Relaxed structures: R-3m Bi(01-12) on Cmcm CaSO4(001)

5 cells of Bi(01-12) on 5 of CaSO4(001), with [4-3-11] along [1-30]; the film is strained by +2.7% and −3.6% in the plane and +0.1% along its normal. The learned potential PET-MAD placed the film on the substrate, for up to three pairs of terminations. DFT then relaxed up to 6 Å on each side of the interface, with the rest of the substrate held and the rest of the film rigid, and the same atoms of each slab alone.

The interface (Bi40Ca30O120S30), relaxed in r2SCAN+rVV10:
220
Lattice="-8.7568 4.6169 0 -5.7284 -9.2339 0 0 0 46.08" pbc="T T F"
O -6.519 -8.361 6.945
O -10.627 -3.744 6.945
O -5.979 -3.744 6.945
O -10.087 0.873 6.945
O -5.439 0.873 6.945
S -7.133 -7.666 8.075
O -6.846 -6.206 8.056
O -12.725 -3.164 8.062
O -8.076 -3.164 8.062
O -3.428 -3.164 8.062
S -11.241 -3.049 8.075
S -6.593 -3.049 8.075
S -1.944 -3.049 8.075
O -10.955 -1.589 8.056
O -6.306 -1.589 8.056
O -1.658 -1.589 8.056
O -7.536 1.453 8.062
O -2.888 1.453 8.062
S -6.053 1.568 8.075
O -5.766 3.028 8.056
Ca -9.239 -5.302 8.165
Ca -4.59 -5.302 8.165
Ca -8.699 -0.685 8.165
Ca -4.05 -0.685 8.165
Ca -8.159 3.932 8.165
O -6.585 -8.275 9.32
O -10.694 -3.658 9.32
O -6.045 -3.658 9.32
O -10.154 0.959 9.32
O -5.505 0.959 9.32
O -8.987 -5.573 10.433
O -4.339 -5.573 10.433
O -8.447 -0.956 10.433
O -3.799 -0.956 10.433
O -7.907 3.661 10.433
Ca -6.339 -8.547 11.61
S -8.401 -6.232 11.622
O -11.579 -6.093 11.626
O -6.93 -6.093 11.626
Ca -10.447 -3.93 11.61
Ca -5.799 -3.93 11.61
O -12.819 -3.06 11.625
O -8.171 -3.06 11.625
O -3.522 -3.06 11.625
S -12.509 -1.615 11.622
S -7.861 -1.615 11.622
S -3.213 -1.615 11.622
O -11.039 -1.476 11.626
O -6.39 -1.476 11.626
O -1.742 -1.476 11.626
Ca -9.907 0.687 11.61
Ca -5.259 0.687 11.61
O -7.63 1.557 11.625
O -2.982 1.557 11.625
S -7.321 3.002 11.622
O -8.995 -5.563 12.798
O -4.347 -5.563 12.798
O -8.455 -0.946 12.798
O -3.807 -0.946 12.798
O -7.915 3.671 12.798
O -6.57 -8.288 13.925
O -10.678 -3.671 13.925
O -6.03 -3.671 13.925
O -10.138 0.946 13.925
O -5.49 0.946 13.925
S -7.158 -7.628 15.104
O -11.499 -6.185 15.104
O -6.851 -6.185 15.104
Ca -9.223 -5.307 15.104
Ca -4.575 -5.307 15.104
O -12.735 -3.148 15.104
O -8.086 -3.148 15.104
O -3.438 -3.148 15.104
S -11.266 -3.011 15.104
S -6.618 -3.011 15.104
S -1.969 -3.011 15.104
O -10.959 -1.568 15.104
O -6.311 -1.568 15.104
O -1.662 -1.568 15.104
Ca -8.683 -0.69 15.104
Ca -4.035 -0.69 15.104
O -7.546 1.469 15.104
O -2.898 1.469 15.104
S -6.078 1.606 15.104
Ca -8.143 3.927 15.104
O -6.57 -8.288 16.284
O -10.678 -3.671 16.284
O -6.03 -3.671 16.284
O -10.138 0.946 16.284
O -5.49 0.946 16.284
O -8.995 -5.563 17.41
O -4.347 -5.563 17.41
O -8.455 -0.946 17.41
O -3.807 -0.946 17.41
O -7.915 3.671 17.41
Ca -6.342 -8.544 18.59
S -8.408 -6.223 18.59
O -11.588 -6.086 18.59
O -6.939 -6.086 18.59
Ca -10.451 -3.927 18.59
Ca -5.802 -3.927 18.59
O -12.823 -3.049 18.59
O -8.175 -3.049 18.59
O -3.526 -3.049 18.59
S -12.516 -1.606 18.59
S -7.868 -1.606 18.59
S -3.219 -1.606 18.59
O -11.048 -1.469 18.59
O -6.399 -1.469 18.59
O -1.751 -1.469 18.59
Ca -9.911 0.69 18.59
Ca -5.262 0.69 18.59
O -7.635 1.568 18.59
O -2.986 1.568 18.59
S -7.328 3.011 18.59
O -8.995 -5.563 19.769
O -4.347 -5.563 19.769
O -8.455 -0.946 19.769
O -3.807 -0.946 19.769
O -7.915 3.671 19.769
O -6.57 -8.288 20.896
O -10.678 -3.671 20.896
O -6.03 -3.671 20.896
O -10.138 0.946 20.896
O -5.49 0.946 20.896
S -7.164 -7.623 22.076
O -11.504 -6.176 22.071
O -6.855 -6.177 22.072
Ca -9.229 -5.298 22.065
Ca -4.582 -5.301 22.069
O -12.744 -3.141 22.069
O -8.095 -3.14 22.07
O -3.448 -3.143 22.068
S -11.272 -3.002 22.073
S -6.623 -3.002 22.074
S -1.977 -3.005 22.074
O -10.963 -1.557 22.066
O -6.314 -1.556 22.067
O -1.666 -1.56 22.073
Ca -8.687 -0.685 22.073
Ca -4.038 -0.685 22.074
O -7.556 1.473 22.07
O -2.907 1.472 22.072
S -6.085 1.613 22.074
Ca -8.147 3.933 22.076
O -6.575 -8.284 23.262
O -10.683 -3.659 23.261
O -6.036 -3.658 23.263
O -10.148 0.95 23.262
O -5.498 0.953 23.262
O -9 -5.562 24.337
O -4.327 -5.548 24.346
O -3.812 -0.974 24.358
O -8.433 -0.941 24.361
O -7.908 3.647 24.358
Ca -6.348 -8.533 25.548
Ca -10.452 -3.921 25.541
Ca -5.803 -3.926 25.549
Ca -9.919 0.691 25.539
Ca -5.261 0.698 25.538
O -8.73 -7.644 25.581
S -8.436 -6.185 25.562
O -11.604 -6.067 25.627
O -6.954 -6.067 25.567
O -12.835 -3.037 25.56
O -8.184 -3.028 25.604
S -12.553 -1.576 25.575
S -7.902 -1.567 25.6
S -3.247 -1.565 25.599
O -11.07 -1.451 25.62
O -1.763 -1.457 25.598
O -6.42 -1.439 25.648
S -7.361 3.055 25.605
O -3.544 -3.023 25.658
O -7.655 1.596 25.66
O -9.039 -5.495 26.706
O -4.433 -5.53 26.715
O -8.545 -0.888 26.729
O -3.841 -0.841 26.726
O -7.972 3.775 26.726
Bi -6.911 -7.595 29.448
Bi -9.253 -3.871 29.545
Bi -11.611 -0.204 29.502
Bi -9.845 -6.808 29.577
Bi -5.798 -4.046 29.556
Bi -12.2 -3.135 29.561
Bi -1.772 -1.29 29.581
Bi -5.228 -1.117 29.574
Bi -7.588 2.555 29.599
Bi -8.168 -0.376 29.716
Bi -6.659 -7.311 32.566
Bi -9.024 -3.611 32.632
Bi -4.974 -0.84 32.643
Bi -11.376 0.088 32.581
Bi -6.056 -4.356 32.653
Bi -12.454 -3.421 32.663
Bi -2.014 -1.568 32.665
Bi -4.36 2.117 32.651
Bi -7.328 2.857 32.656
Bi -8.421 -0.661 32.767
Bi -6.887 -7.572 36.025
Bi -9.244 -3.878 36.025
Bi -5.201 -1.108 36.025
Bi -11.601 -0.185 36.025
Bi -7.558 2.586 36.025
Bi -9.841 -6.854 36.062
Bi -5.798 -4.084 36.062
Bi -12.198 -3.16 36.062
Bi -1.756 -1.314 36.062
Bi -8.156 -0.39 36.062
Bi -6.665 -7.328 39.082
Bi -6.1 -4.385 39.145
Bi -9.022 -3.634 39.082
Bi -12.5 -3.461 39.145
Bi -2.057 -1.615 39.145
Bi -4.979 -0.864 39.082
Bi -8.457 -0.691 39.145
Bi -11.379 0.06 39.082
Bi -4.415 2.079 39.145
Bi -7.336 2.83 39.082

The strained slab of R-3m Bi(01-12) alone (Bi40), relaxed in r2SCAN+rVV10:
40
Lattice="-8.7568 4.6169 0 -5.7284 -9.2339 0 0 0 23.04" pbc="T T F"
Bi -6.905 -7.543 6.706
Bi -9.262 -3.85 6.706
Bi -5.219 -1.079 6.707
Bi -11.618 -0.156 6.707
Bi -7.576 2.614 6.707
Bi -9.84 -6.776 6.809
Bi -5.797 -4.006 6.809
Bi -12.197 -3.082 6.809
Bi -1.755 -1.236 6.809
Bi -8.154 -0.312 6.809
Bi -6.652 -7.248 9.794
Bi -9.009 -3.554 9.794
Bi -4.966 -0.784 9.794
Bi -11.366 0.139 9.794
Bi -7.323 2.909 9.794
Bi -6.047 -4.294 9.886
Bi -12.447 -3.371 9.886
Bi -2.004 -1.524 9.886
Bi -8.404 -0.6 9.886
Bi -4.361 2.17 9.886
Bi -6.877 -7.414 13.216
Bi -9.234 -3.72 13.216
Bi -5.191 -0.95 13.216
Bi -11.591 -0.027 13.216
Bi -7.548 2.743 13.216
Bi -9.831 -6.696 13.253
Bi -5.788 -3.926 13.253
Bi -12.188 -3.003 13.253
Bi -1.746 -1.156 13.253
Bi -8.146 -0.233 13.253
Bi -6.655 -7.17 16.273
Bi -6.09 -4.227 16.336
Bi -9.012 -3.476 16.273
Bi -12.49 -3.304 16.336
Bi -2.047 -1.457 16.336
Bi -4.969 -0.706 16.273
Bi -8.447 -0.534 16.336
Bi -11.369 0.217 16.273
Bi -4.405 2.236 16.336
Bi -7.326 2.987 16.273
